Relaxed structures from a DFT study of interstitial H in amorphous In2O3

They can include metastable forms and reference structures, such as a clean host or a free molecule. Learned potentials proposed many of the starting structures, and made any amorphous part.

A periodic cell (HIn72O108, charge +1), relaxed in HSE06:
181
Lattice="13.5484 0 0 0 13.5484 0 0 0 13.5484" pbc="T T T"
O 5.27 4.755 0.104
In 9.647 6.365 0.106
In 0.528 2.729 0.196
In 3.858 11.316 0.333
O 10.895 10.851 0.483
In 12.873 6.672 0.637
O 0.732 11.423 0.713
In 11.187 3.682 0.818
O 1.125 0.886 0.915
O 9.791 8.285 0.949
O 12.827 8.754 1.035
O 2.76 9.556 1.11
O 3.055 6.339 1.194
In 12.364 12.157 1.196
In 4.322 8.083 1.308
In 9.052 10.286 1.253
O 5.699 11.104 1.329
In 6.806 5.52 1.379
O 4.489 2.3 1.5
O 11.175 5.698 1.508
In 9.322 0.72 1.622
O 8.251 12.463 1.611
In 3.017 0.688 1.705
In 3.787 4.422 1.708
O 6.267 7.482 1.857
O 12.97 3.109 1.977
O 10.296 2.543 2.242
O 8.657 5.186 2.159
O 0.498 6.038 2.166
O 3.106 12.176 2.205
O 11.254 0.01 2.269
O 7.8 1.933 2.57
In 1.642 10.777 2.662
O 5.547 4.611 2.894
O 2.279 3.826 3.017
In 12.27 9.241 3.005
O 13.145 11.301 3.029
In 6.731 11.899 3.042
In 5.876 1.976 3.137
In 1.805 7.2 3.135
O 8.052 10.11 3.091
O 5.453 13.506 3.236
In 10.106 6.349 3.273
In 11.946 1.727 3.4
In 0.292 4.423 3.416
O 3.633 8.03 3.355
In 7.082 8.318 3.519
In 8.899 3.435 3.621
O 0.769 8.968 3.605
O 2.776 0.833 3.792
O 11.762 7.424 3.891
O 10.903 10.438 3.993
In 3.816 12.567 4.239
O 8.721 7.438 4.35
O 5.418 10.824 4.354
In 2.938 2.745 4.631
O 10.25 4.775 4.585
O 2.67 10.744 4.617
O 12.798 3.215 4.692
O 12.818 0.446 4.8
In 12.167 12.047 4.754
O 4.954 2.441 4.886
In 5.757 5.319 4.948
O 0.894 6.133 4.859
O 10.054 1.986 4.993
O 7.349 3.894 4.973
O 5.859 7.491 4.971
In 4.305 9.1 5.035
In 9.177 10.765 4.979
O 7.823 12.414 4.952
O 3.822 4.828 5.554
In 1.094 9.605 5.617
In 12.438 6.87 5.742
In 9.134 0.387 5.943
In 11.232 3.654 6.025
O 0.109 11.339 6.016
O 10.432 12.265 6.02
O 7.884 9.655 6.129
O 1.671 2.608 6.221
In 2.479 6.164 6.242
In 6.145 11.447 6.21
O 2.627 8.259 6.269
O 4.671 13.054 6.254
In 8.361 7.498 6.39
In 0.028 1.274 6.512
In 5.53 1.643 6.646
O 13.064 8.605 6.589
O 7.521 1.307 6.939
O 7.122 5.851 6.944
O 4.939 9.813 6.95
In 7.834 3.811 6.982
O 10.396 7.394 7.036
O 12.247 5.335 7.093
O 12.333 2.638 7.571
O 9.764 3.936 7.636
O 1.508 0.218 7.809
O 5.998 3.432 7.774
In 2.663 3.129 7.938
O 1.777 5.148 7.88
O 7.123 11.967 7.939
In 3.452 13.127 7.941
In 11.568 9.022 8.046
In 0.509 11.827 7.968
O 12.613 13.396 7.993
O 4.067 1.606 8.108
O 9.695 0.502 8.151
In 3.478 8.931 8.179
In 7.913 10.079 8.242
O 9.963 10.397 8.224
O 2.466 10.964 8.241
In 10.883 12.297 8.342
O 4.256 6.913 8.385
O 7.848 7.984 8.418
In 13.432 4.389 8.631
In 10.654 5.925 8.586
In 6.263 6.481 8.797
In 7.721 0.179 8.874
O 12.575 10.674 8.881
In 10.623 2.391 9.008
O 1.11 2.776 9.349
O 11.962 7.498 9.396
O 1.903 8.075 9.534
In 2.705 6.071 9.633
In 0.292 0.853 9.689
In 5.473 3.071 9.746
O 3.524 3.971 9.681
O 11.611 4.352 9.734
O 3.883 12.795 9.914
O 6.371 1.204 10.073
O 9.2 6.04 10.118
O 11.918 1.359 10.248
O 4.111 9.498 10.25
O 9.018 2.64 10.338
O 7.571 10.018 10.308
In 2.697 11.189 10.335
O 0.805 12.351 10.278
O 6.382 4.911 10.357
O 0.54 5.587 10.417
In 8.56 7.976 10.49
In 0.102 7.718 10.59
O 10.789 12.219 10.575
O 6.468 7.595 10.697
H 3.595 8.781 10.655
O 8.12 12.94 10.814
In 12.61 11.375 10.928
In 2.494 2.881 11.198
In 8.398 4.47 11.333
O 9.979 9.213 11.345
In 9.109 11.159 11.253
In 4.913 0.063 11.465
O 3.52 6.07 11.537
O 1.225 1.297 11.612
O 4.436 2.189 11.56
In 12.09 4.927 11.635
In 5.913 9.557 11.551
In 8.074 1.293 11.716
O 13.034 9.557 11.767
In 11.387 0.8 12.103
In 5.562 6.264 12.059
O 5.291 11.487 12.149
O 2.303 10.958 12.287
O 11.543 6.924 12.512
O 7.421 3.079 12.574
O 10.198 4.545 12.646
O 0.931 7.533 12.659
O 12.701 12.83 12.66
In 1.335 13.068 12.816
O 12.176 2.581 12.877
In 2.026 5.785 12.928
O 7.707 6.033 12.92
O 5.053 8.223 12.916
O 6.363 0.566 12.964
In 11.264 9.018 12.983
O 8.043 10.596 12.989
O 9.605 0.79 13.101
O 2.362 3.683 13.178
O 13.505 4.892 13.166
O 3.461 13.348 13.226
In 5.566 2.638 13.258
In 1.045 9.54 13.313
In 6.843 12.178 13.512

A periodic cell (HIn72O108, charge +1), relaxed in r2SCAN:
181
Lattice="13.5484 0 0 0 13.5484 0 0 0 13.5484" pbc="T T T"
O 5.245 4.713 0.13
In 0.507 2.651 0.158
In 9.441 6.292 0.257
In 3.936 11.367 0.355
In 11.142 3.642 0.745
In 12.782 6.556 0.734
O 0.812 11.461 0.744
O 1.007 0.782 0.939
O 9.929 8.211 0.889
O 11.265 10.583 0.936
O 13.099 8.606 0.957
O 2.825 9.612 1.143
O 3.057 6.334 1.204
In 4.312 8.098 1.328
In 9.245 10.328 1.32
O 5.794 11.095 1.307
In 12.512 12.314 1.26
O 4.503 2.246 1.542
In 6.666 5.602 1.459
O 11.115 5.639 1.522
In 9.281 0.762 1.598
O 8.29 12.494 1.627
In 2.941 0.728 1.696
In 3.734 4.36 1.693
O 12.919 3.089 1.927
O 6.27 7.602 1.901
O 8.595 5.299 2.112
O 0.556 5.973 2.139
O 10.24 2.584 2.218
O 3.179 12.231 2.236
O 11.225 0.052 2.258
O 7.734 2.007 2.47
In 1.722 10.797 2.691
In 12.289 9.37 2.814
O 5.463 4.64 2.933
O 2.22 3.756 2.979
In 6.782 11.871 3.029
O 8.222 10.151 3.088
O 13.241 11.398 3.069
In 5.862 1.934 3.192
In 1.761 7.216 3.158
In 10.056 6.461 3.293
In 11.891 1.74 3.403
In 0.262 4.398 3.406
O 3.622 7.977 3.388
O 5.508 13.441 3.44
In 8.859 3.477 3.582
In 6.953 8.536 3.613
O 0.772 9.022 3.603
O 11.797 7.491 3.744
O 2.717 0.903 3.797
O 11.008 10.414 4.09
O 8.643 7.542 4.322
O 5.742 10.392 4.257
In 3.729 12.683 4.295
O 10.197 4.832 4.552
O 2.787 10.76 4.632
In 2.924 2.827 4.666
O 12.762 3.217 4.681
O 12.769 0.463 4.809
In 12.203 12.039 4.805
O 4.927 2.429 4.921
O 7.307 3.842 4.933
O 0.851 6.153 4.866
O 10.028 2.001 4.951
In 5.725 5.309 4.993
In 9.23 10.732 4.993
O 7.852 12.392 4.968
O 5.866 7.446 5.069
In 4.28 9.031 5.085
O 3.755 4.803 5.539
In 1.091 9.636 5.634
In 12.386 6.958 5.673
In 9.154 0.374 5.93
In 11.201 3.703 5.995
O 0.237 11.441 6.002
In 6.174 11.359 6.139
O 10.451 12.23 6.098
O 1.619 2.634 6.227
O 7.906 9.679 6.176
O 4.682 12.981 6.245
In 2.45 6.175 6.28
O 2.585 8.274 6.298
In 8.253 7.492 6.364
In 0.015 1.269 6.516
O 12.974 8.707 6.55
In 5.518 1.57 6.65
O 7.535 1.32 6.919
O 7.1 5.777 6.93
In 7.809 3.731 6.957
O 12.205 5.386 7.029
O 10.33 7.443 6.963
O 4.947 9.796 6.951
O 12.314 2.665 7.539
O 9.741 3.946 7.605
O 1.521 0.268 7.838
O 5.953 3.404 7.75
In 2.65 3.069 7.95
O 1.737 5.099 7.872
O 7.03 11.955 7.945
In 11.46 9.065 8.027
In 0.512 11.852 7.993
In 3.454 13.053 7.962
O 12.613 13.413 7.988
O 9.695 0.525 8.144
O 4.072 1.542 8.124
In 3.48 8.895 8.242
O 2.45 11.013 8.199
O 4.192 6.814 8.301
In 7.787 10.056 8.299
O 7.777 7.956 8.41
In 10.879 12.322 8.365
In 10.6 5.942 8.529
O 9.851 10.445 8.475
In 13.394 4.378 8.569
In 6.211 6.408 8.77
In 7.718 0.143 8.853
O 12.527 10.707 8.872
In 10.624 2.415 8.984
O 11.876 7.508 9.318
O 1.102 2.799 9.384
O 1.778 7.993 9.419
In 2.646 6.04 9.618
In 0.335 0.874 9.703
In 5.47 3.022 9.738
O 3.534 3.939 9.659
O 11.571 4.364 9.688
O 3.765 12.899 9.99
O 6.391 1.169 10.083
O 9.148 6.032 10.079
O 4.146 9.627 10.055
O 11.948 1.388 10.21
O 9.024 2.636 10.327
In 2.77 11.127 10.328
O 0.833 12.38 10.342
O 6.373 4.852 10.361
O 0.493 5.55 10.413
O 7.531 9.937 10.399
In 13.54 7.686 10.547
In 8.487 7.942 10.526
O 6.37 7.52 10.647
O 10.837 12.31 10.631
O 8.143 12.888 10.786
In 12.638 11.382 10.934
In 9.178 11.093 11.119
In 2.548 2.903 11.239
In 8.391 4.467 11.31
O 10.043 9.134 11.334
In 5.671 9.464 11.399
In 4.936 0.05 11.492
O 3.461 5.898 11.537
O 4.49 2.2 11.6
In 12.185 4.887 11.587
In 8.085 1.269 11.691
O 1.197 1.376 11.698
O 13.102 9.572 11.774
H 2.417 7.874 11.884
In 11.377 0.765 12.034
In 5.506 6.193 12.045
O 5.344 11.463 12.155
O 12.1 6.991 12.292
O 1.563 7.749 12.343
O 2.365 11.021 12.309
O 7.495 3.069 12.613
O 10.224 4.709 12.615
O 12.155 2.657 12.749
O 12.699 12.824 12.69
In 1.379 13.042 12.747
O 7.597 6.049 12.901
O 4.94 8.147 12.885
O 6.42 0.529 12.979
In 2.024 5.696 13.01
In 11.361 8.934 12.95
O 8.411 10.713 13.031
O 9.63 0.83 13.088
O 0.053 4.889 13.187
O 3.48 13.402 13.25
In 5.643 2.599 13.322
O 2.412 3.589 13.298
In 1.107 9.617 13.328
In 6.972 12.105 13.44

A periodic cell (HIn72O108, charge +1), relaxed in HSE06:
181
Lattice="13.5484 0 0 0 13.5484 0 0 0 13.5484" pbc="T T T"
O 5.246 4.722 0.135
In 0.511 2.679 0.168
In 9.435 6.278 0.277
In 3.918 11.371 0.352
In 12.787 6.563 0.742
O 0.784 11.463 0.74
In 11.152 3.658 0.769
O 9.902 8.211 0.83
O 1.044 0.824 0.912
O 11.228 10.567 0.939
O 13.082 8.61 0.972
O 2.811 9.62 1.121
O 3.04 6.321 1.177
In 4.285 8.089 1.317
In 9.216 10.289 1.295
O 5.766 11.12 1.317
In 12.471 12.275 1.251
O 4.521 2.249 1.527
In 6.665 5.635 1.459
O 11.117 5.655 1.53
In 9.286 0.757 1.591
O 8.271 12.507 1.643
In 2.95 0.723 1.68
In 3.754 4.383 1.708
O 12.924 3.091 1.934
O 6.242 7.621 1.913
O 8.588 5.313 2.117
O 11.236 0.073 2.226
O 10.231 2.588 2.214
O 0.523 5.981 2.178
O 3.141 12.231 2.227
O 7.743 1.969 2.53
In 1.698 10.793 2.678
In 12.274 9.357 2.839
O 5.453 4.713 2.922
O 2.247 3.772 2.994
In 6.794 11.823 3.042
O 8.236 10.118 3.08
O 13.22 11.388 3.062
In 5.848 1.823 3.156
In 1.729 7.22 3.176
In 10.045 6.425 3.328
In 11.878 1.737 3.41
In 0.28 4.377 3.407
O 3.575 7.99 3.364
O 5.499 13.369 3.435
In 8.848 3.447 3.611
In 6.955 8.513 3.634
O 0.752 9.024 3.61
O 2.775 0.913 3.774
O 11.758 7.487 3.782
O 11.021 10.404 4.128
O 8.616 7.491 4.348
O 5.76 10.351 4.269
In 3.713 12.663 4.285
O 10.194 4.795 4.557
O 2.771 10.752 4.606
In 2.959 2.821 4.665
O 12.744 3.223 4.666
O 12.774 0.462 4.809
In 12.217 12.035 4.816
O 4.968 2.419 4.879
O 0.851 6.146 4.877
O 10.025 1.984 4.953
O 7.326 3.917 4.962
In 5.715 5.323 4.967
O 5.814 7.433 5.041
In 9.236 10.738 4.998
O 7.847 12.362 4.97
In 4.265 9.013 5.069
O 3.765 4.8 5.551
In 1.094 9.621 5.632
In 12.396 6.942 5.687
In 9.148 0.366 5.932
In 11.206 3.695 6.007
O 0.234 11.413 6.013
In 6.156 11.336 6.148
O 10.453 12.254 6.073
O 1.637 2.614 6.204
O 7.931 9.663 6.178
O 4.666 12.955 6.231
In 2.441 6.157 6.275
O 2.58 8.253 6.297
In 8.299 7.499 6.398
In 0.015 1.269 6.517
O 12.992 8.681 6.549
In 5.533 1.59 6.629
O 7.522 1.27 6.907
O 4.906 9.79 6.925
In 7.815 3.8 6.971
O 12.214 5.376 7.039
O 7.117 5.824 6.979
O 10.351 7.422 6.993
O 12.312 2.659 7.54
O 9.747 3.939 7.611
O 1.512 0.264 7.829
O 5.993 3.381 7.76
In 2.629 3.05 7.947
O 1.749 5.089 7.876
O 7.041 11.935 7.933
In 3.447 13.063 7.944
O 4.06 1.545 8.049
In 11.502 9.061 8.024
In 0.517 11.85 7.995
O 12.614 13.405 7.989
O 9.688 0.519 8.147
In 3.48 8.899 8.25
O 2.452 11.03 8.215
O 4.215 6.838 8.347
In 7.851 10.075 8.295
O 7.802 7.987 8.432
O 9.904 10.439 8.384
In 10.881 12.327 8.366
In 13.399 4.376 8.582
In 10.623 5.947 8.558
In 7.702 0.138 8.834
In 6.226 6.453 8.797
O 12.554 10.697 8.869
In 10.62 2.41 8.992
O 11.895 7.518 9.329
O 1.084 2.782 9.365
O 1.785 7.973 9.417
In 2.661 6.034 9.611
In 0.312 0.863 9.697
In 5.481 3.045 9.74
O 3.523 3.903 9.66
O 11.587 4.368 9.703
O 3.799 12.908 9.966
O 6.395 1.188 10.064
O 9.168 6.052 10.106
O 4.14 9.644 10.06
O 11.928 1.369 10.221
O 9.043 2.661 10.344
In 2.785 11.16 10.331
O 0.819 12.38 10.323
O 6.377 4.873 10.36
O 0.496 5.548 10.416
O 7.543 9.963 10.39
In 0.011 7.681 10.546
In 8.507 7.968 10.525
O 10.834 12.26 10.61
O 6.405 7.541 10.675
O 8.161 12.92 10.758
In 12.64 11.378 10.921
In 2.546 2.86 11.226
In 9.157 11.123 11.153
In 8.398 4.479 11.317
O 10.024 9.165 11.35
In 5.674 9.479 11.389
In 4.944 0.054 11.485
O 3.476 5.922 11.523
O 4.493 2.193 11.592
In 12.186 4.913 11.6
O 1.2 1.346 11.662
In 8.089 1.279 11.673
O 13.092 9.579 11.781
H 2.403 7.878 11.885
In 11.395 0.797 12.065
In 5.515 6.214 12.054
O 5.338 11.465 12.164
O 12.115 6.999 12.298
O 1.556 7.754 12.345
O 2.338 11.043 12.299
O 7.478 3.069 12.582
O 10.236 4.717 12.635
O 12.683 12.83 12.693
O 12.167 2.674 12.775
In 1.365 13.051 12.759
O 7.594 6.034 12.926
O 4.959 8.159 12.889
In 11.358 8.926 12.94
O 6.421 0.537 12.959
In 2.037 5.689 12.977
O 8.377 10.756 13.043
O 9.63 0.844 13.08
O 2.393 3.588 13.246
O 0.061 4.915 13.193
O 3.478 13.394 13.246
In 5.634 2.622 13.297
In 1.092 9.628 13.32
In 6.938 12.129 13.476

A periodic cell (HIn72O108, charge -1), relaxed in r2SCAN:
181
Lattice="13.5484 0 0 0 13.5484 0 0 0 13.5484" pbc="T T T"
In 0.51 2.527 0.107
O 5.24 4.697 0.078
In 9.603 6.36 0.225
In 3.905 11.255 0.311
O 11.03 10.894 0.521
In 12.852 6.673 0.69
O 0.805 11.374 0.736
In 11.34 3.715 0.764
O 1.102 0.707 0.932
O 9.798 8.324 1.036
O 12.847 8.753 1.068
O 2.78 9.497 1.114
O 3.114 6.312 1.234
In 12.495 12.232 1.226
In 4.377 8.072 1.304
O 5.758 11.059 1.315
O 4.417 2.237 1.42
In 6.789 5.392 1.368
In 9.205 10.432 1.367
In 9.373 0.778 1.592
In 3.729 4.32 1.645
O 11.192 5.699 1.607
O 8.277 12.533 1.639
In 3.035 0.599 1.686
O 6.289 7.364 1.82
O 13.107 3.064 1.974
O 0.61 6.062 2.139
O 10.349 2.613 2.214
O 8.655 5.277 2.189
O 3.192 12.107 2.198
O 11.284 0.014 2.312
O 7.813 2.001 2.458
In 1.708 10.73 2.684
O 5.54 4.367 2.857
In 12.332 9.24 3.047
In 6.728 11.988 3.012
In 5.878 2.058 3.061
O 2.369 3.855 3.148
O 8.047 10.203 3.093
O 13.218 11.304 3.064
O 5.414 0.046 3.153
In 1.946 7.204 3.172
In 11.977 1.777 3.381
In 0.367 4.442 3.379
In 10.174 6.399 3.381
O 3.763 8.116 3.353
In 7.213 8.303 3.35
In 8.904 3.452 3.578
O 0.836 8.944 3.668
O 2.682 0.744 3.787
O 10.87 10.507 3.836
O 11.93 7.378 3.938
O 8.908 7.697 4.341
In 3.839 12.57 4.255
O 5.404 11 4.352
O 12.722 3.367 4.629
O 2.695 10.77 4.65
In 2.808 2.585 4.718
O 10.058 4.822 4.691
In 12.158 12.076 4.718
O 12.769 0.49 4.82
O 4.913 2.461 4.844
O 1.143 6.11 4.892
In 9.181 10.776 4.937
O 7.857 12.508 4.924
O 10.067 2.011 4.97
O 7.302 3.693 4.964
H 4.436 6.253 5.005
In 5.497 4.767 5.07
O 6.194 7.936 5.068
In 4.444 9.166 5.054
In 12.815 6.852 5.732
In 1.167 9.665 5.694
In 9.16 0.41 5.929
In 11.208 3.71 6.018
O 0.088 11.386 6.02
O 10.448 12.229 6.048
O 3.606 4.237 6.144
O 7.9 9.87 6.225
In 6.213 11.527 6.205
O 1.485 2.504 6.262
In 2.802 6.158 6.345
In 8.08 7.627 6.304
O 2.715 8.299 6.268
O 4.67 13.131 6.261
In 13.477 1.2 6.609
In 5.508 1.635 6.634
O 13.063 8.664 6.622
O 7.528 1.334 6.936
O 7.066 5.799 6.892
In 7.864 3.796 6.964
O 4.998 9.924 6.967
O 12.208 5.405 7.058
O 10.155 7.524 7.139
O 12.28 2.676 7.576
O 6 3.438 7.732
O 9.762 3.965 7.656
In 2.665 3.237 7.835
O 1.468 0.211 7.902
O 1.662 5.288 7.903
In 11.442 9.01 8.048
In 0.474 11.815 8.002
O 7.039 12.047 8.015
In 3.432 13.134 7.965
O 9.718 0.543 8.139
O 4.049 1.633 8.136
O 12.566 13.383 8.051
O 4.186 6.817 8.242
In 3.551 8.957 8.185
O 2.422 10.993 8.153
In 7.77 10.122 8.326
O 7.648 8.016 8.395
In 10.835 12.292 8.367
In 10.553 5.966 8.509
O 9.85 10.446 8.48
In 13.398 4.427 8.625
In 6.219 6.392 8.764
In 7.735 0.245 8.868
O 12.516 10.653 8.898
In 10.638 2.426 9.036
O 1.116 2.828 9.352
O 11.917 7.481 9.4
O 1.854 8.118 9.494
O 3.512 4.04 9.634
In 0.344 0.878 9.747
In 5.404 3.03 9.694
O 11.554 4.411 9.698
In 2.65 6.131 9.652
O 4.248 9.695 9.971
O 3.726 12.862 9.971
O 6.358 1.202 10.1
O 9.146 6.044 10.116
O 11.97 1.435 10.282
O 8.992 2.625 10.333
In 2.746 11.065 10.294
O 6.357 4.837 10.367
O 7.527 9.967 10.405
O 0.827 12.345 10.35
O 0.465 5.62 10.487
In 0.084 7.779 10.548
In 8.488 7.975 10.481
O 10.828 12.312 10.65
O 6.378 7.508 10.653
O 8.137 12.919 10.77
In 12.622 11.344 10.948
In 2.481 2.984 11.167
In 9.138 11.134 11.21
O 10.005 9.188 11.316
In 8.386 4.465 11.362
In 5.694 9.475 11.388
In 4.893 0.024 11.46
O 4.39 2.189 11.538
In 12.02 5.145 11.556
O 3.451 5.962 11.567
In 8.056 1.269 11.72
O 1.231 1.375 11.695
O 13.038 9.522 11.783
In 11.32 0.625 12.033
In 5.512 6.21 12.054
O 5.322 11.452 12.142
O 2.334 10.892 12.276
O 11.477 6.971 12.588
O 7.46 3.057 12.651
O 10.208 4.567 12.656
O 0.874 7.479 12.699
O 12.762 12.767 12.653
In 1.385 12.976 12.732
O 7.69 6.001 12.927
O 5.023 8.176 12.896
O 6.351 0.527 12.954
In 1.967 5.769 12.999
In 11.229 9.046 13.023
O 9.547 0.643 13.072
O 12.098 2.252 13.061
O 8.267 10.669 13.055
In 5.562 2.583 13.221
O 2.3 3.686 13.241
O 13.283 4.789 13.206
O 3.478 13.302 13.203
In 1.061 9.496 13.331
In 6.91 12.124 13.468

A periodic cell (HIn72O108, charge -1), relaxed in HSE06:
181
Lattice="13.5484 0 0 0 13.5484 0 0 0 13.5484" pbc="T T T"
In 0.506 2.544 0.096
O 5.245 4.701 0.066
In 9.606 6.355 0.227
In 3.89 11.247 0.31
O 11.007 10.859 0.561
In 12.85 6.668 0.705
O 0.779 11.367 0.736
In 11.322 3.708 0.774
O 1.121 0.737 0.899
O 9.757 8.323 0.981
O 12.831 8.737 1.089
O 2.776 9.494 1.111
O 3.083 6.278 1.206
In 12.463 12.202 1.233
In 4.344 8.031 1.304
In 9.152 10.404 1.319
O 5.742 11.087 1.322
O 4.413 2.216 1.369
In 6.787 5.399 1.366
In 9.362 0.772 1.58
In 3.713 4.299 1.603
O 11.177 5.697 1.609
O 8.26 12.537 1.634
In 3.028 0.584 1.66
O 6.252 7.344 1.87
O 13.084 3.05 1.96
O 10.332 2.606 2.209
O 8.637 5.26 2.207
O 0.572 6.07 2.189
O 3.165 12.103 2.183
O 11.28 0.033 2.27
O 7.81 1.971 2.497
In 1.685 10.733 2.675
O 5.527 4.308 2.798
In 5.855 2.012 3.004
In 6.741 11.971 3.023
O 5.418 0.017 3.142
O 2.365 3.825 3.123
In 12.323 9.224 3.067
O 8.072 10.18 3.083
O 13.202 11.303 3.069
In 1.913 7.201 3.199
In 11.947 1.765 3.391
In 0.365 4.409 3.357
In 10.167 6.364 3.404
O 3.735 8.077 3.358
In 7.214 8.288 3.374
In 8.888 3.434 3.59
O 0.821 8.946 3.672
O 2.713 0.734 3.756
O 11.907 7.365 3.961
O 10.926 10.458 3.971
In 3.844 12.551 4.234
O 8.882 7.638 4.358
O 5.405 10.999 4.354
O 12.717 3.359 4.613
O 2.689 10.755 4.62
In 2.796 2.558 4.696
O 10.068 4.782 4.685
O 12.757 0.479 4.826
O 4.914 2.449 4.807
In 12.186 12.052 4.768
O 1.15 6.113 4.914
In 9.188 10.801 4.944
O 7.858 12.492 4.915
O 10.067 1.999 4.964
O 7.301 3.751 4.985
In 5.437 4.674 4.963
H 4.582 6.237 5.027
In 4.432 9.165 5.043
O 6.201 8.006 5.092
In 12.82 6.847 5.737
In 1.178 9.648 5.687
In 9.156 0.412 5.926
In 11.218 3.705 6.023
O 0.13 11.373 6.04
O 10.445 12.261 6.047
O 3.563 4.232 6.103
O 1.502 2.443 6.249
O 7.93 9.892 6.243
In 6.195 11.506 6.214
O 4.654 13.121 6.249
In 8.101 7.668 6.339
O 2.719 8.28 6.272
In 2.798 6.151 6.359
In 13.466 1.191 6.614
In 5.517 1.635 6.607
O 13.079 8.653 6.617
O 7.506 1.273 6.911
O 4.935 9.945 6.947
In 7.865 3.886 6.969
O 7.192 5.868 7.032
O 12.214 5.406 7.063
O 10.167 7.547 7.188
O 12.28 2.674 7.572
O 6.024 3.422 7.709
O 9.77 3.964 7.653
In 2.653 3.227 7.816
O 1.462 0.201 7.926
O 1.672 5.271 7.911
In 0.485 11.807 8.021
O 7.029 12.04 8.008
In 3.428 13.15 7.953
O 12.575 13.366 8.041
O 9.708 0.558 8.143
O 4.046 1.641 8.082
In 11.479 9.018 8.058
In 3.547 8.962 8.196
O 2.421 10.999 8.198
O 4.205 6.829 8.26
In 7.834 10.17 8.342
O 7.659 8.094 8.429
In 10.835 12.33 8.39
In 10.562 5.98 8.53
O 9.901 10.473 8.465
In 13.401 4.436 8.641
In 7.715 0.248 8.842
In 6.24 6.452 8.8
O 12.555 10.644 8.919
In 10.634 2.44 9.038
O 1.109 2.824 9.335
O 11.941 7.494 9.411
O 1.854 8.083 9.481
O 3.509 4.014 9.62
In 2.668 6.123 9.642
In 0.336 0.88 9.748
In 5.418 3.054 9.669
O 11.568 4.427 9.71
O 3.772 12.86 9.945
O 4.232 9.674 9.997
O 6.367 1.231 10.078
O 9.159 6.074 10.14
O 11.953 1.407 10.262
O 9.015 2.663 10.35
In 2.779 11.091 10.314
O 6.353 4.856 10.366
O 7.532 10.001 10.415
O 0.825 12.367 10.389
O 0.471 5.619 10.5
In 8.506 8.011 10.478
In 0.102 7.777 10.554
O 6.41 7.523 10.688
O 10.839 12.297 10.66
O 8.171 12.956 10.732
In 12.63 11.345 10.955
In 2.484 2.962 11.146
In 9.133 11.165 11.221
O 9.991 9.218 11.339
In 8.389 4.483 11.367
In 5.699 9.482 11.392
In 4.888 0.035 11.456
O 4.392 2.186 11.517
In 12.026 5.145 11.577
O 3.461 5.972 11.551
In 8.067 1.284 11.693
O 1.227 1.378 11.677
O 13.031 9.528 11.795
In 11.337 0.652 12.044
In 5.513 6.22 12.058
O 5.306 11.448 12.15
O 2.32 10.891 12.276
O 7.453 3.056 12.624
O 11.484 6.968 12.603
O 10.215 4.579 12.667
O 0.879 7.493 12.7
O 12.74 12.776 12.677
In 1.364 12.981 12.729
O 6.352 0.533 12.919
O 5.044 8.174 12.916
O 12.111 2.321 13.007
In 1.956 5.77 12.952
O 7.694 5.985 12.952
In 11.229 9.036 13.024
O 8.236 10.724 13.041
O 9.558 0.689 13.062
In 5.561 2.6 13.181
O 2.286 3.689 13.198
O 13.307 4.823 13.213
O 3.462 13.284 13.185
In 1.053 9.499 13.333
In 6.871 12.148 13.487
